Relaxed point defects in Th2Ir2O7 (Fd-3m)

Each is one defect in a periodic cell, named by the atoms that it adds and removes. Nearby atoms may have rearranged, and its site needn't be the most stable one. Unless it was free, the lattice is the bulk crystal's, which may come from another functional.

One O vacancy (Ir16O55Th16), relaxed in r2SCAN:
87
Lattice="0 10.4885 0 -10.4885 0 0 -10.4885 10.4885 10.4885" pbc="T T T"
Th -2.614 2.62 0.002
Ir -5.256 5.225 0.006
Ir -2.626 7.846 0.009
Th -7.866 7.887 0.008
Ir -7.828 2.408 0.214
O -1.313 9.155 1.013
O -6.527 3.84 1.107
O -11.511 1.311 1.311
O -3.943 1.311 1.311
O -9.177 3.562 1.33
O -3.912 4.251 1.297
O -9.169 6.555 1.311
O -6.264 6.555 1.311
O -1.616 6.555 1.311
O -3.912 8.86 1.325
O -9.177 9.549 1.292
O -6.527 9.27 1.515
O -11.802 3.956 1.609
Ir -7.828 10.703 2.408
Ir -10.507 2.63 2.63
Th -7.866 5.224 2.614
Ir -2.626 5.265 2.613
Th -10.461 7.882 2.633
Ir -5.256 7.885 2.616
Th -13.102 10.491 2.62
Th -5.198 2.655 2.655
O -3.965 6.568 3.617
O -9.177 11.819 3.562
O -6.527 11.595 3.84
O -14.131 3.939 3.939
O -9.487 3.934 3.934
O -11.805 6.272 3.933
O -6.575 6.869 3.925
O -11.799 9.18 3.93
O -8.894 9.169 3.942
O -4.244 9.184 3.927
O -6.552 3.953 3.953
O -11.802 12.097 3.956
O -9.175 6.535 4.234
O -14.4 11.786 4.251
Ir -10.494 5.244 5.244
Th -13.108 7.87 5.24
Ir -7.883 7.867 5.243
Th -10.461 10.478 5.229
Ir -5.256 10.495 5.225
Th -7.866 13.103 5.224
Th -5.263 5.258 5.258
Ir -13.115 13.102 5.265
O -6.575 9.186 6.241
O -11.805 14.421 6.272
O -14.453 9.493 6.543
O -9.175 14.723 6.535
O -14.414 6.555 6.555
O -11.503 6.555 6.555
O -6.861 6.555 6.555
O -9.175 8.876 6.576
O -16.753 11.8 6.555
O -12.105 11.8 6.555
O -9.169 11.8 6.555
O -14.453 14.106 6.568
O -11.805 9.178 6.838
O -17.063 14.413 6.869
Ir -13.115 10.498 7.846
Th -15.752 7.852 7.852
Ir -10.494 7.867 7.867
Th -18.354 10.496 7.887
Ir -15.745 13.104 7.885
Th -10.461 13.121 7.882
Th -13.108 15.729 7.87
Ir -7.883 15.732 7.867
O -14.4 11.813 8.86
O -9.175 17.064 8.876
O -17.041 9.157 9.157
O -14.131 9.171 9.171
O -9.487 9.177 9.177
O -11.802 11.502 9.155
O -19.382 14.43 9.169
O -14.733 14.415 9.184
O -11.799 14.419 9.18
O -17.063 16.73 9.186
O -11.805 17.327 9.178
O -17.016 12.004 9.27
O -19.665 11.78 9.549
O -14.453 17.031 9.493
Th -15.687 10.456 10.456
Ir -10.507 10.48 10.48
Th -20.949 15.717 10.478
